Relaxed point defects in HgCdTeSe (R3m)

Each is one defect in a periodic cell, named by the atoms that it adds and removes. Nearby atoms may have rearranged, and its site needn't be the most stable one. Unless it was free, the lattice is the bulk crystal's, which may come from another functional.

Hg in place of one Te atom (Cd24Hg25Se24Te23, charge +2), relaxed in r2SCAN+rVV10:
96
Lattice="13.421 7.7486 0 13.421 -7.7486 0 -4.4737 5.1657 -14.5706" pbc="T T T"
Hg 17.914 5.001 -14.451
Hg -0.106 5.246 -14.474
Hg 7.046 1.097 -14.449
Hg 9.112 5.265 -14.422
Hg 4.469 5.506 -14.444
Hg 15.356 8.875 -14.448
Se 8.925 -2.584 -11.929
Se 2.259 1.297 -11.863
Se 6.692 1.29 -11.869
Se 11.161 1.293 -11.947
Se 15.65 1.255 -11.917
Se 4.468 5.129 -11.864
Se 13.443 5.168 -11.929
Se 6.707 8.998 -11.943
Se 11.203 9.043 -11.919
Se 17.893 5.115 -11.83
Se -0.034 5.179 -11.846
Se 8.982 5.176 -11.817
Cd 11.237 3.851 -11.152
Cd 4.474 -0.053 -11.117
Cd 8.968 -0.017 -11.127
Cd 13.392 0.034 -11.142
Cd 15.626 3.824 -11.139
Cd 20.16 3.817 -11.149
Cd -2.282 3.867 -11.145
Cd 2.19 3.891 -11.121
Cd 6.743 3.882 -11.131
Cd 13.411 7.732 -11.125
Cd 4.475 7.753 -11.125
Cd 8.961 7.791 -11.135
Te 11.175 -3.902 -8.314
Te 4.435 -0.005 -8.297
Te 8.93 0.001 -8.307
Te 13.407 0 -8.315
Te 17.872 -0.018 -8.313
Te 15.63 3.839 -8.315
Te 20.131 3.839 -8.315
Te 2.239 3.872 -8.306
Te 6.693 3.853 -8.311
Te 11.208 3.862 -8.326
Te 8.933 7.719 -8.307
Te 13.417 7.737 -8.312
Hg 6.681 -1.313 -7.334
Hg 11.175 -1.31 -7.336
Hg 15.63 -1.291 -7.279
Hg 22.366 2.545 -7.293
Hg 0.007 2.571 -7.297
Hg 4.459 2.577 -7.252
Hg 8.965 2.602 -7.309
Hg 17.876 2.568 -7.303
Hg 6.681 6.438 -7.282
Hg 11.182 6.44 -7.287
Hg 15.627 6.41 -7.276
Hg 13.411 2.56 -7.24
Se 13.448 -5.191 -4.625
Se 6.689 -1.302 -4.625
Se 11.188 -1.302 -4.632
Se 15.642 -1.319 -4.614
Se 20.117 -1.295 -4.615
Se 17.85 2.545 -4.63
Se 4.479 2.572 -4.593
Se 8.948 2.606 -4.633
Se 13.4 2.569 -4.587
Se 22.361 2.563 -4.6
Se 15.657 6.428 -4.609
Se 11.193 6.455 -4.617
Cd 8.942 -2.588 -4.256
Cd 13.422 -2.63 -3.925
Cd 17.888 -2.591 -3.87
Cd 15.611 1.249 -3.891
Cd 2.261 1.254 -3.88
Cd 6.739 1.301 -3.939
Cd 11.149 1.297 -3.934
Cd 20.081 1.287 -3.93
Cd 24.639 1.291 -3.933
Cd 17.878 5.107 -3.928
Cd 8.947 5.196 -3.891
Cd 13.418 5.157 -3.862
Hg 8.949 -2.585 -1.111
Te 13.362 -2.449 -1.081
Te 11.259 1.142 -1.087
Te 6.658 1.22 -1.086
Te 2.175 1.312 -1.051
Te 15.725 1.328 -1.059
Te 20.27 1.289 -1.079
Te 24.508 1.262 -1.082
Te 8.918 5.085 -1.056
Te 17.927 5.256 -1.08
Te 17.868 -2.553 -1.043
Te 13.386 5.116 -1.035
Hg 15.582 -3.822 -0.061
Hg 11.153 3.741 -0.057
Hg 17.987 0.048 -0.027
Hg 6.639 3.828 -0.014
Hg 15.688 3.928 -0.017
Hg 13.362 7.718 -0.038
